Crystal record: FrLuSe2 (P63/mmc)

The starting structure is a guess, made by putting other elements into another crystal's structure, with its cell estimated from like compounds, by learned potentials and a fit to DFT's volumes.

Method
Structure relaxed by r2SCAN in our DFT code. Also run on that structure: the hybrid HSE06 (VASP). Relaxed separately: PBEsol (our DFT code) and r2SCAN+SOC (our DFT code).

Computing times, on virtual CPUs of a shared AMD EPYC server
Method | k-points | One run
r2SCAN (our DFT code) | 8×8×2 | 52 s on 1 CPU
PBEsol (our DFT code) | 8×8×2 | 50 s on 1 CPU
r2SCAN+SOC (our DFT code) | 8×8×2 | 49 s on 2 CPUs
HSE06 (VASP) | 4×4×1 | not given
DD-r2SCANH (our DFT code) | 4×4×1 | 24 s on 2 CPUs
One run is the wall time to compute the 8-atom cell from scratch, at fixed geometry with those k-points, plus any analysis of its bands, orbitals and charges, which differs between methods. One run of DD-r2SCANH (our DFT code) leaves out the run for its permittivity.

Structure
The crystal is hexagonal, P63/mmc (No. 194), with a = 4.175 Å, c = 16.970 Å. Its sites are Se 4f (2/3, 1/3, 0.0892); Lu 2a (0, 0, 0); Fr 2c (1/3, 2/3, 1/4). Lu has 6 Se at 2.85 Å.

Stability
At 0 K, r2SCAN finds no imaginary vibration at the zone centre.

Properties
Property | Method and value
Band gap (eV) | r2SCAN gives 2.23, HSE06 gives 2.70, PBEsol gives 1.64, r2SCAN+SOC gives 2.07
Formation energy (eV/atom) | r2SCAN gives −1.908, PBEsol gives −1.633, r2SCAN+SOC gives −1.907
Volume per atom (Å³) | r2SCAN gives 32.02, PBEsol gives 30.69, r2SCAN+SOC gives 31.94
Mean static permittivity | r2SCAN gives 12.0, PBEsol gives 13.5
Bulk modulus (GPa) | PBEsol gives 40
Harmonic-mean electron mass (m_e) | r2SCAN gives 0.441, PBEsol gives 0.415, r2SCAN+SOC gives 0.443
Harmonic-mean hole mass (m_e) | r2SCAN+SOC gives 0.49
Mean electronic permittivity | r2SCAN gives 5.30, PBEsol gives 6.26
Shear modulus (GPa) | PBEsol gives 24

In r2SCAN the gap is indirect; the valence edge is mainly Se p. HLE16 in the program VASP disagrees on the harmonic-mean electron mass, giving 0.644 m_e.